Relaxed structures from a DFT study of one Pd atom on free-standing monolayer h-BN with a six-atom hole (one ring) whose 6 rim atoms each carry one H

They can include metastable forms and reference structures, such as a clean host or a free molecule. Learned potentials proposed many of the starting structures, and made any amorphous part.

A slab (B33H6N33Pd), relaxed in r2SCAN+rVV10:
73
Lattice="14.9964 0 0 -7.4982 12.9873 0 0 0 14" pbc="T T F"
H 7.497 11.254 6.366
H -5.757 12.03 6.598
H 5.755 12.03 6.598
B 7.497 10.066 6.724
N -4.894 11.513 6.746
N 4.892 11.513 6.746
N 6.245 9.385 6.842
N 8.749 9.385 6.842
B -4.976 10.101 6.858
B 4.973 10.101 6.859
N 7.497 7.224 7.019
B 6.244 7.941 6.983
B 8.749 7.941 6.982
N -3.741 9.375 7.03
N 3.738 9.375 7.03
B -3.726 12.264 7.015
B 3.723 12.264 7.014
N 6.249 5.059 7.139
N 8.745 5.059 7.138
B 4.998 5.779 7.146
B 7.497 5.781 7.1
B 9.995 5.779 7.145
N 4.998 7.221 7.076
N 9.996 7.221 7.075
B -3.747 7.939 7.1
B 3.744 7.939 7.101
B -2.493 10.102 7.104
B 2.491 10.102 7.104
N -2.483 11.546 7.118
N 2.48 11.546 7.117
N 3.751 0.726 7.169
N 6.25 0.728 7.155
N 8.743 0.728 7.155
N 11.243 0.726 7.168
B 5.005 1.451 7.174
B 7.497 1.451 7.159
B 9.989 1.451 7.173
N 5 2.893 7.205
N 7.497 2.894 7.159
N 9.994 2.893 7.204
B 6.249 3.616 7.169
B 8.745 3.617 7.168
N 3.751 5.057 7.224
N 11.243 5.057 7.223
N -2.502 7.22 7.196
N 2.499 7.22 7.197
B -1.25 7.94 7.209
B 1.247 7.94 7.209
N -1.248 9.381 7.175
N 1.246 9.381 7.175
B -0.001 10.103 7.184
N -0.001 11.547 7.186
B -1.244 12.27 7.164
B 1.242 12.27 7.163
B 3.754 3.616 7.26
B 11.24 3.616 7.258
N -1.258 5.065 7.336
N 1.255 5.065 7.337
B -2.503 5.781 7.254
B -0.001 5.779 7.313
B 2.5 5.781 7.255
N -0.001 7.22 7.252
B 2.547 1.458 7.383
B 12.447 1.459 7.381
N 2.507 2.885 7.369
N 12.487 2.885 7.367
B -1.254 3.624 7.407
B 1.251 3.624 7.408
H -0.001 1.956 7.513
N -0.001 2.968 7.477
Pd 7.498 12.699 7.487
H 1.518 0.83 7.634
H 13.476 0.83 7.629

A slab (B33H6N33Pd), relaxed in r2SCAN+rVV10:
73
Lattice="14.9964 0 0 -7.4982 12.9873 0 0 0 14" pbc="T T F"
H 13.197 1.039 5.863
Pd 14.592 0.634 6.673
B 12.504 1.475 6.927
N 11.276 0.726 7.124
H 7.501 11.26 7.125
H 5.815 12.023 7.126
B 3.748 12.261 7.141
N 3.747 9.365 7.225
N 6.257 9.363 7.214
N 8.749 9.362 7.236
B 2.502 10.099 7.221
B 4.995 10.088 7.195
B 7.502 10.054 7.191
N 2.494 11.542 7.193
N 4.941 11.5 7.159
B 1.253 12.263 7.246
N 6.253 0.72 7.338
N 8.761 0.719 7.29
B 7.509 1.438 7.332
B 10.019 1.437 7.256
N 10.012 2.88 7.299
N 12.523 2.879 7.293
B 8.759 3.598 7.333
B 11.263 3.598 7.327
N 8.755 5.04 7.339
N 11.256 5.043 7.348
B -2.497 5.777 7.32
B 7.505 5.759 7.335
B 10.006 5.76 7.328
N -2.495 7.216 7.279
N 0.004 7.222 7.313
N 2.502 7.212 7.31
N 5.002 7.203 7.306
N 7.503 7.2 7.296
N 10.004 7.202 7.293
B -3.744 7.929 7.272
B -1.246 7.939 7.279
B 1.254 7.939 7.29
B 3.751 7.929 7.279
B 6.252 7.919 7.272
B 8.754 7.917 7.274
N -3.741 9.368 7.255
N -1.246 9.38 7.26
N 1.252 9.379 7.252
B -4.989 10.085 7.252
B -2.495 10.098 7.263
B 0.004 10.101 7.256
N -4.944 11.502 7.277
N -2.492 11.544 7.283
N 0.002 11.544 7.264
H -5.822 11.992 7.295
B -3.745 12.256 7.303
B -1.245 12.263 7.296
N 3.739 0.725 7.36
H 1.45 0.856 7.355
B 5.004 1.441 7.378
B 2.524 1.467 7.422
N 4.998 2.882 7.414
N 7.505 2.88 7.352
B 6.255 3.6 7.38
N 3.751 5.046 7.422
N 6.253 5.041 7.368
N -1.249 5.07 7.372
N 1.254 5.064 7.445
B 0.002 5.784 7.385
B 2.503 5.775 7.387
B 5.003 5.764 7.366
B -1.254 3.637 7.503
B 3.751 3.608 7.466
N 2.49 2.883 7.55
B 1.242 3.636 7.634
N -0.02 3.022 7.874
H -0.064 2.041 8.137

A slab (B33H6N33Pd), relaxed in r2SCAN+rVV10:
73
Lattice="14.9964 0 0 -7.4982 12.9873 0 0 0 14" pbc="T T F"
H 1.7 0.989 6.171
Pd 0.332 0.225 6.886
B 2.527 1.464 7.019
N 3.732 0.719 7.276
N 2.486 2.876 7.296
N -0.002 7.219 7.344
N 2.498 7.217 7.34
B -1.251 7.937 7.348
B 1.247 7.938 7.333
N -1.249 9.377 7.334
N 1.247 9.379 7.33
B -0.002 10.1 7.329
N -2.486 11.54 7.332
N -0.001 11.544 7.338
B -1.247 12.264 7.341
N 6.24 0.721 7.384
N 8.74 0.723 7.414
H 13.526 0.849 7.449
B 4.988 1.44 7.358
B 7.489 1.442 7.41
B 9.986 1.446 7.449
N 4.991 2.883 7.369
N 7.492 2.885 7.425
B 1.251 3.628 7.432
B 3.74 3.602 7.367
B 6.241 3.604 7.406
B 8.741 3.607 7.447
N 3.743 5.045 7.391
N 6.244 5.046 7.422
N -1.255 5.062 7.43
N 1.252 5.067 7.357
B -2.503 5.776 7.417
B -0.002 5.779 7.38
B 2.498 5.777 7.352
B 4.993 5.766 7.407
B 7.493 5.767 7.439
B 9.993 5.77 7.449
N -2.502 7.214 7.374
N 4.995 7.209 7.404
N 7.495 7.211 7.443
N 9.995 7.212 7.44
B -3.749 7.933 7.399
B 3.744 7.932 7.37
B 6.244 7.926 7.428
N -3.743 9.37 7.396
N 3.741 9.37 7.377
N 6.25 9.374 7.43
B -2.496 10.098 7.356
B 2.494 10.099 7.361
B 4.985 10.092 7.429
B 7.496 10.062 7.431
H 7.498 11.288 7.374
N 2.487 11.543 7.385
B -3.734 12.259 7.391
B 1.243 12.265 7.376
B 3.735 12.259 7.442
N 11.244 0.726 7.459
B 12.462 1.463 7.483
N 9.993 2.886 7.465
N 12.496 2.885 7.531
B 11.241 3.611 7.486
N 8.743 5.048 7.451
N 11.243 5.051 7.458
B 8.746 7.93 7.455
N 8.744 9.379 7.479
B -4.984 10.096 7.498
N 4.932 11.506 7.487
H 5.804 12.007 7.546
B -1.245 3.626 7.555
N -4.911 11.505 7.61
N 0.013 2.99 7.687
H -5.774 12.036 7.734
H 0.045 1.979 7.829

A slab (B33H6N33Pd), relaxed in r2SCAN+rVV10:
73
Lattice="14.9964 0 0 -7.4982 12.9873 0 0 0 14" pbc="T T F"
H 1.51 0.87 6.361
H -0.035 1.991 6.596
H -5.79 11.958 6.595
B 2.538 1.463 6.727
N -0.018 2.997 6.747
N -4.911 11.47 6.746
N 3.753 0.719 6.847
N 2.501 2.887 6.848
B 1.245 3.631 6.863
B -3.729 12.247 6.862
B 5.004 1.44 6.99
N 4.998 2.883 7.028
B -1.253 3.632 7.018
B 3.751 3.61 6.99
N 1.256 5.064 7.037
B -4.977 10.083 7.018
N -2.483 11.54 7.036
N 6.251 0.721 7.084
N 7.498 2.885 7.148
B 6.248 3.605 7.109
N 3.752 5.05 7.085
N 6.249 5.047 7.149
N -1.252 5.068 7.123
B 0.003 5.78 7.11
B 2.503 5.776 7.109
N -3.734 9.365 7.123
B -2.489 10.097 7.11
B -1.242 12.263 7.108
N 8.748 0.723 7.233
B 7.499 1.442 7.155
N 9.998 2.887 7.214
N 12.499 2.888 7.174
B 8.747 3.607 7.177
B 11.245 3.612 7.181
N 8.748 5.048 7.168
N 11.247 5.052 7.162
B -2.499 5.778 7.17
B 5 5.77 7.156
B 7.499 5.768 7.178
B 9.998 5.77 7.166
N -2.495 7.216 7.193
N 0.005 7.219 7.182
N 2.503 7.214 7.206
N 5.002 7.211 7.234
N 7.501 7.212 7.214
N 10.001 7.211 7.162
B -3.742 7.931 7.17
B -1.244 7.938 7.191
B 1.254 7.938 7.217
B 8.753 7.929 7.181
N -1.242 9.379 7.182
N 8.752 9.377 7.174
B 0.005 10.101 7.217
N 0.003 11.545 7.205
B 9.995 1.446 7.27
B 3.75 7.932 7.265
B 6.252 7.929 7.271
N 1.253 9.379 7.261
N 3.748 9.369 7.349
B 2.501 10.1 7.324
N 2.491 11.545 7.348
B 1.249 12.266 7.264
N 11.251 0.732 7.381
B 12.467 1.48 7.389
N 6.261 9.374 7.382
B 4.994 10.093 7.425
B 7.517 10.053 7.391
B 3.741 12.262 7.425
Pd 0.257 0.145 7.473
N 4.935 11.505 7.505
H 13.527 0.903 7.635
H 7.547 11.259 7.639
H 5.811 12.011 7.55

A slab (B33H6N33Pd), relaxed in r2SCAN+rVV10:
73
Lattice="14.9964 0 0 -7.4982 12.9873 0 0 0 14" pbc="T T F"
H 13.488 0.877 6.367
H 0.035 1.998 6.594
H 5.791 11.967 6.596
B 12.459 1.471 6.727
N 0.019 3.004 6.744
N 4.911 11.478 6.746
N 11.244 0.727 6.845
N 12.496 2.895 6.845
B -1.245 3.639 6.86
B 3.729 12.255 6.86
B 9.993 1.448 6.985
N 9.999 2.891 7.022
B 1.253 3.64 7.014
B 11.246 3.618 6.985
N -1.256 5.071 7.033
B 4.978 10.091 7.015
N 2.484 11.548 7.033
N 8.746 0.729 7.078
B 7.498 1.45 7.147
N 7.499 2.893 7.14
B 8.748 3.613 7.102
N 1.253 5.076 7.119
N 8.747 5.055 7.14
N 11.245 5.057 7.079
B -2.503 5.784 7.104
B -0.003 5.788 7.106
B 9.996 5.778 7.148
N 3.734 9.373 7.119
B 2.489 10.104 7.106
B 1.243 12.271 7.104
N 6.249 0.731 7.224
N 2.498 2.896 7.167
N 4.999 2.895 7.204
B 3.752 3.62 7.172
B 6.25 3.615 7.169
N 3.749 5.06 7.155
N 6.249 5.056 7.16
B 2.499 5.786 7.164
B 4.999 5.778 7.159
B 7.498 5.776 7.169
N -2.503 7.222 7.2
N -0.005 7.227 7.178
N 2.495 7.224 7.188
N 4.996 7.219 7.155
N 7.496 7.219 7.205
N 9.995 7.219 7.225
B -1.254 7.946 7.213
B 1.245 7.946 7.187
B 3.742 7.939 7.165
B 6.244 7.936 7.173
N 1.242 9.387 7.178
N 6.244 9.385 7.168
B -0.005 10.109 7.212
N -0.003 11.552 7.2
B 5.002 1.454 7.259
B -3.75 7.94 7.257
B 8.745 7.937 7.26
N -3.747 9.377 7.338
N -1.253 9.387 7.255
B -2.501 10.108 7.315
N -2.491 11.553 7.337
B -1.248 12.273 7.256
N 3.746 0.74 7.367
B 2.53 1.488 7.38
N 8.735 9.382 7.368
B -4.994 10.101 7.406
B 7.48 10.061 7.382
B -3.741 12.27 7.406
Pd 14.737 0.156 7.488
N -4.936 11.514 7.474
H -5.812 12.02 7.51
H 1.471 0.911 7.63
H 7.45 11.266 7.633
